Relaxed structures from a DFT study of F2 adsorbed on bare NiSi(010), in the setting Pnma, whose b is the shortest axis

They can include metastable forms and reference structures, such as a clean host or a free molecule. Learned potentials proposed many of the starting structures, and made any amorphous part.

A slab (F2Ni40Si40), relaxed in r2SCAN+rVV10 with the first 32 atoms held:
82
Lattice="10.1792 0 0 0 11.0949 0 0 0 24" pbc="T T F"
Si 4.181 0.468 5
Si 9.271 0.468 5
Si 1.636 2.305 5
Si 6.726 2.305 5
Ni 5.048 3.819 5
Ni 10.138 3.819 5
Ni 2.503 4.502 5
Ni 7.593 4.502 5
Si 4.181 6.016 5
Si 9.271 6.016 5
Si 1.636 7.853 5
Si 6.726 7.853 5
Ni 5.048 9.367 5
Ni 10.138 9.367 5
Ni 2.503 10.049 5
Ni 7.593 10.049 5
Ni 2.586 1.046 6.674
Ni 7.676 1.046 6.674
Ni 0.041 1.728 6.674
Ni 5.131 1.728 6.674
Si 3.453 3.242 6.674
Si 8.543 3.242 6.674
Si 0.908 5.079 6.674
Si 5.998 5.079 6.674
Ni 2.586 6.593 6.674
Ni 7.676 6.593 6.674
Ni 0.041 7.276 6.674
Ni 5.131 7.276 6.674
Si 3.453 8.79 6.674
Si 8.543 8.79 6.674
Si 0.908 10.627 6.674
Si 5.998 10.627 6.674
Si 4.182 0.311 8.213
Si 9.255 0.302 8.195
Si 6.729 2.441 8.215
Si 1.652 2.481 8.182
Ni 10.109 3.922 8.343
Ni 5.024 3.909 8.357
Ni 2.49 4.602 8.374
Ni 7.572 4.578 8.36
Si 4.172 6.119 8.429
Si 9.251 6.106 8.405
Si 1.613 7.762 8.415
Si 6.711 7.771 8.408
Ni 5.031 9.282 8.399
Ni 10.111 9.281 8.368
Ni 2.46 9.954 8.374
Ni 7.553 9.956 8.364
Ni 2.564 1.063 9.631
Ni 0.047 1.731 9.568
Ni 7.686 1.054 9.695
Ni 5.135 1.708 9.667
Si 3.428 3.16 9.915
Si 8.522 3.176 9.916
Si 0.832 10.699 9.97
Si 6.008 10.705 9.963
Si 0.945 5.009 10.158
Si 6.039 5.018 10.161
Ni 7.646 6.643 10.177
Ni 2.526 6.667 10.24
Ni 10.169 7.222 10.214
Si 3.481 8.86 10.174
Si 8.557 8.875 10.192
Ni 5.09 7.229 10.258
Si 9.34 1.022 11.519
Ni 5.009 3.423 11.518
Ni 10.12 3.378 11.513
Ni 2.488 10.502 11.509
Si 4.295 0.856 11.629
Si 1.772 1.931 11.595
Si 6.792 1.93 11.637
Ni 7.522 4.146 11.609
Ni 2.439 4.161 11.598
Si 4.132 5.596 11.617
Si 9.223 5.565 11.595
Si 1.51 8.386 11.576
Ni 4.977 9.712 11.598
Ni 7.554 10.514 11.646
Si 6.653 8.204 11.708
Ni 9.997 9.838 11.757
F 6.916 7.594 13.163
F 8.669 9.771 13.176

A slab (F2Ni40Si40), relaxed in r2SCAN+rVV10 with the first 32 atoms held:
82
Lattice="10.1792 0 0 0 11.0949 0 0 0 24" pbc="T T F"
Si 4.181 0.468 5
Si 9.271 0.468 5
Si 1.636 2.305 5
Si 6.726 2.305 5
Ni 5.048 3.819 5
Ni 10.138 3.819 5
Ni 2.503 4.502 5
Ni 7.593 4.502 5
Si 4.181 6.016 5
Si 9.271 6.016 5
Si 1.636 7.853 5
Si 6.726 7.853 5
Ni 5.048 9.367 5
Ni 10.138 9.367 5
Ni 2.503 10.049 5
Ni 7.593 10.049 5
Ni 2.586 1.046 6.674
Ni 7.676 1.046 6.674
Ni 0.041 1.728 6.674
Ni 5.131 1.728 6.674
Si 3.453 3.242 6.674
Si 8.543 3.242 6.674
Si 0.908 5.079 6.674
Si 5.998 5.079 6.674
Ni 2.586 6.593 6.674
Ni 7.676 6.593 6.674
Ni 0.041 7.276 6.674
Ni 5.131 7.276 6.674
Si 3.453 8.79 6.674
Si 8.543 8.79 6.674
Si 0.908 10.627 6.674
Si 5.998 10.627 6.674
Si 4.181 0.287 8.19
Si 9.262 0.288 8.179
Si 1.632 2.494 8.182
Si 6.722 2.478 8.187
Ni 5.014 3.923 8.357
Ni 10.102 3.941 8.383
Ni 2.482 4.606 8.377
Ni 7.577 4.604 8.376
Si 4.172 6.117 8.417
Si 9.256 6.129 8.43
Si 6.715 7.738 8.441
Si 1.62 7.759 8.405
Ni 5.027 9.26 8.38
Ni 10.118 9.266 8.373
Ni 2.47 9.936 8.38
Ni 7.555 9.939 8.355
Ni 2.582 1.071 9.59
Ni 7.667 1.056 9.607
Ni 0.035 1.709 9.586
Ni 5.125 1.708 9.611
Si 8.509 3.15 9.898
Si 3.422 3.155 9.907
Si 0.877 10.723 9.897
Si 5.965 10.702 9.91
Si 0.906 5.039 10.205
Si 6.055 5.014 10.169
Ni 2.545 6.635 10.183
Ni 0.025 7.236 10.233
Ni 5.085 7.225 10.246
Si 3.454 8.843 10.206
Si 8.59 8.849 10.167
Ni 7.656 6.645 10.288
Ni 5.03 3.375 11.486
Ni 10.085 3.373 11.479
Ni 2.451 10.509 11.483
Ni 7.571 10.486 11.491
Si 4.264 0.867 11.569
Si 9.362 0.889 11.573
Si 1.704 1.888 11.562
Si 6.829 1.894 11.581
Ni 2.414 4.118 11.592
Ni 7.533 4.123 11.591
Si 4.116 5.534 11.565
Si 6.679 8.31 11.616
Ni 4.971 9.731 11.599
Ni 10.071 9.754 11.584
Si 1.581 8.264 11.725
Si 9.221 5.623 11.752
F 9.529 6.2 13.218
F 1.94 7.671 13.172

A slab (F2Ni40Si40), relaxed in r2SCAN+rVV10 with the first 32 atoms held:
82
Lattice="10.1792 0 0 0 11.0949 0 0 0 24" pbc="T T F"
Si 4.181 0.468 5
Si 9.271 0.468 5
Si 1.636 2.305 5
Si 6.726 2.305 5
Ni 5.048 3.819 5
Ni 10.138 3.819 5
Ni 2.503 4.502 5
Ni 7.593 4.502 5
Si 4.181 6.016 5
Si 9.271 6.016 5
Si 1.636 7.853 5
Si 6.726 7.853 5
Ni 5.048 9.367 5
Ni 10.138 9.367 5
Ni 2.503 10.049 5
Ni 7.593 10.049 5
Ni 2.586 1.046 6.674
Ni 7.676 1.046 6.674
Ni 0.041 1.728 6.674
Ni 5.131 1.728 6.674
Si 3.453 3.242 6.674
Si 8.543 3.242 6.674
Si 0.908 5.079 6.674
Si 5.998 5.079 6.674
Ni 2.586 6.593 6.674
Ni 7.676 6.593 6.674
Ni 0.041 7.276 6.674
Ni 5.131 7.276 6.674
Si 3.453 8.79 6.674
Si 8.543 8.79 6.674
Si 0.908 10.627 6.674
Si 5.998 10.627 6.674
Si 4.173 5.835 8.178
Si 9.27 5.834 8.189
Si 1.632 8.026 8.186
Si 6.721 8.043 8.181
Si 4.166 0.582 8.431
Si 9.26 0.571 8.418
Si 1.625 2.19 8.441
Si 6.709 2.21 8.406
Ni 5.028 3.718 8.373
Ni 10.116 3.713 8.38
Ni 2.465 4.391 8.355
Ni 7.559 4.388 8.379
Ni 5.012 9.489 8.383
Ni 10.103 9.471 8.357
Ni 2.487 10.152 8.376
Ni 7.571 10.155 8.377
Ni 2.578 6.604 9.604
Ni 7.671 6.619 9.588
Ni 0.035 7.257 9.609
Ni 5.124 7.256 9.584
Si 0.874 5.157 9.908
Si 5.967 5.176 9.896
Si 3.419 8.697 9.897
Si 8.511 8.704 9.907
Ni 7.634 1.087 10.185
Ni 5.114 1.689 10.233
Ni 10.175 1.678 10.247
Si 3.501 3.301 10.167
Si 8.542 3.295 10.206
Si 0.964 10.561 10.169
Si 5.994 10.587 10.206
Ni 2.565 1.097 10.287
Ni 2.481 4.94 11.488
Ni 7.54 4.964 11.483
Ni 4.994 8.919 11.479
Ni 10.119 8.921 11.487
Si 1.589 2.764 11.615
Ni 4.981 4.208 11.583
Ni 10.06 4.184 11.597
Si 4.272 6.438 11.572
Si 9.354 6.415 11.568
Si 1.737 7.44 11.58
Si 6.795 7.437 11.56
Ni 2.442 9.67 11.589
Ni 7.503 9.667 11.592
Si 9.206 11.082 11.568
Si 6.67 2.718 11.726
Si 4.129 0.075 11.752
F 4.432 0.65 13.22
F 7.028 2.13 13.176

A slab (F2Ni40Si40), relaxed in rev-vdW-DF2 with the first 32 atoms held:
82
Lattice="10.2708 0 0 0 11.1947 0 0 0 24.216" pbc="T T F"
Si 4.219 0.472 5.045
Si 9.354 0.472 5.045
Si 1.651 2.326 5.045
Si 6.787 2.326 5.045
Ni 5.093 3.853 5.045
Ni 10.229 3.853 5.045
Ni 2.526 4.543 5.045
Ni 7.661 4.543 5.045
Si 4.219 6.07 5.045
Si 9.354 6.07 5.045
Si 1.651 7.924 5.045
Si 6.787 7.924 5.045
Ni 5.093 9.451 5.045
Ni 10.229 9.451 5.045
Ni 2.526 10.139 5.045
Ni 7.661 10.139 5.045
Ni 2.609 1.055 6.734
Ni 7.745 1.055 6.734
Ni 0.041 1.744 6.734
Ni 5.177 1.744 6.734
Si 3.484 3.271 6.734
Si 8.62 3.271 6.734
Si 0.916 5.125 6.734
Si 6.052 5.125 6.734
Ni 2.609 6.652 6.734
Ni 7.745 6.652 6.734
Ni 0.041 7.341 6.734
Ni 5.177 7.341 6.734
Si 3.484 8.869 6.734
Si 8.62 8.869 6.734
Si 0.916 10.723 6.734
Si 6.052 10.723 6.734
Si 4.204 5.892 8.261
Si 9.34 5.91 8.268
Si 1.632 8.092 8.259
Si 6.776 8.094 8.27
Ni 5.069 3.755 8.445
Ni 10.208 3.756 8.447
Ni 7.627 4.439 8.426
Ni 5.06 9.566 8.449
Ni 10.19 9.562 8.425
Ni 2.502 10.235 8.444
Ni 7.637 10.242 8.449
Si 4.186 0.569 8.476
Si 9.328 0.588 8.512
Si 1.621 2.212 8.503
Si 6.762 2.224 8.488
Ni 2.49 4.419 8.453
Ni 2.601 6.676 9.692
Ni 7.737 6.679 9.717
Ni 0.031 7.325 9.712
Ni 5.171 7.309 9.695
Si 0.893 5.211 9.977
Si 6.033 5.202 9.987
Si 3.464 8.778 9.976
Si 8.598 8.802 9.989
Si 8.672 3.337 10.249
Si 0.962 10.661 10.249
Ni 2.589 1.097 10.317
Ni 7.697 1.104 10.324
Ni 5.133 1.701 10.261
Si 3.487 3.315 10.287
Si 6.057 10.666 10.285
Ni 0.018 1.692 10.367
Ni 2.473 4.978 11.586
Ni 7.643 4.97 11.593
Ni 5.042 8.999 11.589
Ni 10.207 9.03 11.596
Si 9.304 0.036 11.731
Si 6.72 2.784 11.683
Ni 5.013 4.225 11.684
Ni 10.17 4.222 11.678
Si 4.299 6.461 11.682
Si 9.463 6.456 11.702
Si 1.751 7.529 11.693
Si 6.883 7.553 11.691
Ni 2.464 9.763 11.674
Ni 7.591 9.79 11.69
Si 4.16 0.069 11.817
Si 1.59 2.712 11.846
F 4.538 0.661 13.279
F 1.884 2.134 13.333

A slab (F2Ni40Si40), relaxed in vdW-DF2 with the first 32 atoms held:
82
Lattice="10.5823 0 0 0 11.5342 0 0 0 24.9504" pbc="T T F"
Si 4.347 0.486 5.198
Si 9.638 0.486 5.198
Si 1.701 2.396 5.198
Si 6.992 2.396 5.198
Ni 5.248 3.97 5.198
Ni 10.54 3.97 5.198
Ni 2.602 4.68 5.198
Ni 7.894 4.68 5.198
Si 4.347 6.254 5.198
Si 9.638 6.254 5.198
Si 1.701 8.164 5.198
Si 6.992 8.164 5.198
Ni 5.248 9.738 5.198
Ni 10.54 9.738 5.198
Ni 2.602 10.447 5.198
Ni 7.894 10.447 5.198
Ni 2.688 1.087 6.938
Ni 7.98 1.087 6.938
Ni 0.043 1.796 6.938
Ni 5.334 1.796 6.938
Si 3.59 3.37 6.938
Si 8.881 3.37 6.938
Si 0.944 5.28 6.938
Si 6.236 5.28 6.938
Ni 2.688 6.854 6.938
Ni 7.98 6.854 6.938
Ni 0.043 7.564 6.938
Ni 5.334 7.564 6.938
Si 3.59 9.138 6.938
Si 8.881 9.138 6.938
Si 0.944 11.048 6.938
Si 6.236 11.048 6.938
Si 6.963 2.405 8.647
Si 4.314 6.199 8.621
Si 9.6 6.215 8.617
Si 1.664 8.208 8.614
Si 6.96 8.216 8.626
Si 4.305 0.481 8.65
Si 9.621 0.496 8.68
Si 1.67 2.382 8.683
Ni 5.253 3.979 8.653
Ni 10.547 3.975 8.666
Ni 2.604 4.618 8.701
Ni 7.895 4.641 8.651
Ni 5.25 9.791 8.701
Ni 10.539 9.787 8.653
Ni 2.605 10.437 8.668
Ni 7.901 10.445 8.651
Si 0.919 5.366 10.338
Ni 2.649 6.885 10.299
Ni 7.949 6.914 10.319
Ni 0.001 7.537 10.294
Ni 5.303 7.503 10.314
Si 3.576 9.04 10.34
Ni 7.96 1.141 10.399
Ni 5.314 1.742 10.382
Si 3.627 3.303 10.434
Si 8.916 3.327 10.397
Si 6.258 5.339 10.354
Si 8.887 9.099 10.353
Si 0.967 11.094 10.409
Si 6.27 11.111 10.435
Ni 2.671 1.146 10.488
Ni 0.029 1.736 10.508
Ni 2.545 4.702 11.828
Ni 5.208 9.687 11.818
Ni 5.234 4.052 11.901
Ni 10.49 4.087 11.893
Ni 7.9 4.724 11.875
Ni 10.515 9.714 11.889
Ni 2.556 10.327 11.879
Ni 7.867 10.373 11.927
Si 6.989 2.601 12.014
Si 4.306 6.173 12.025
Si 6.973 8.233 12.04
Si 4.296 0.284 12.08
Si 9.594 0.314 12.093
Si 1.625 2.572 12.142
Si 9.637 6.238 12.075
Si 1.666 8.195 12.063
F 4.595 0.966 13.542
F 1.787 1.906 13.632

A slab (F2Ni40Si40), relaxed in RPBE with the first 32 atoms held:
82
Lattice="10.3644 0 0 0 11.2968 0 0 0 24.4368" pbc="T T F"
Si 4.257 0.476 5.091
Si 9.44 0.476 5.091
Si 1.666 2.347 5.091
Si 6.848 2.347 5.091
Ni 5.14 3.889 5.091
Ni 10.322 3.889 5.091
Ni 2.549 4.584 5.091
Ni 7.731 4.584 5.091
Si 4.257 6.125 5.091
Si 9.44 6.125 5.091
Si 1.666 7.996 5.091
Si 6.848 7.996 5.091
Ni 5.14 9.537 5.091
Ni 10.322 9.537 5.091
Ni 2.549 10.232 5.091
Ni 7.731 10.232 5.091
Ni 2.633 1.065 6.795
Ni 7.816 1.065 6.795
Ni 0.042 1.759 6.795
Ni 5.224 1.759 6.795
Si 3.516 3.301 6.795
Si 8.699 3.301 6.795
Si 0.924 5.171 6.795
Si 6.107 5.171 6.795
Ni 2.633 6.713 6.795
Ni 7.816 6.713 6.795
Ni 0.042 7.408 6.795
Ni 5.224 7.408 6.795
Si 3.516 8.95 6.795
Si 8.699 8.95 6.795
Si 0.924 10.82 6.795
Si 6.107 10.82 6.795
Si 4.247 5.912 8.312
Si 9.432 5.924 8.315
Si 1.656 8.201 8.31
Si 6.843 8.206 8.317
Ni 5.112 3.768 8.537
Ni 10.303 3.768 8.53
Ni 2.506 4.442 8.536
Ni 7.69 4.458 8.515
Ni 5.098 9.671 8.531
Ni 10.279 9.667 8.513
Ni 2.524 10.35 8.528
Ni 7.705 10.357 8.54
Si 4.236 0.591 8.563
Si 9.428 0.609 8.596
Si 1.652 2.214 8.592
Si 6.832 2.229 8.572
Ni 2.621 6.737 9.72
Ni 7.802 6.738 9.734
Ni 0.027 7.39 9.733
Ni 5.213 7.38 9.719
Si 0.89 5.268 10.058
Si 6.069 5.267 10.067
Si 3.482 8.852 10.058
Si 8.661 8.864 10.068
Ni 2.614 1.111 10.449
Ni 7.762 1.12 10.44
Ni 5.173 1.712 10.39
Si 3.509 3.35 10.402
Si 8.769 3.375 10.365
Si 0.986 10.75 10.364
Si 6.105 10.758 10.398
Ni 0.021 1.702 10.486
Si 6.776 2.87 11.731
Ni 2.492 5.069 11.684
Ni 7.712 5.068 11.679
Si 4.335 6.571 11.747
Ni 5.086 9.035 11.687
Ni 10.299 9.063 11.684
Ni 5.047 4.309 11.801
Ni 10.264 4.306 11.802
Si 9.552 6.565 11.763
Si 1.77 7.554 11.759
Si 6.942 7.567 11.751
Ni 2.488 9.812 11.799
Ni 7.65 9.832 11.804
Si 9.382 11.277 11.783
Si 4.205 0.031 11.938
Si 1.605 2.773 11.963
F 4.579 0.583 13.431
F 1.885 2.237 13.482
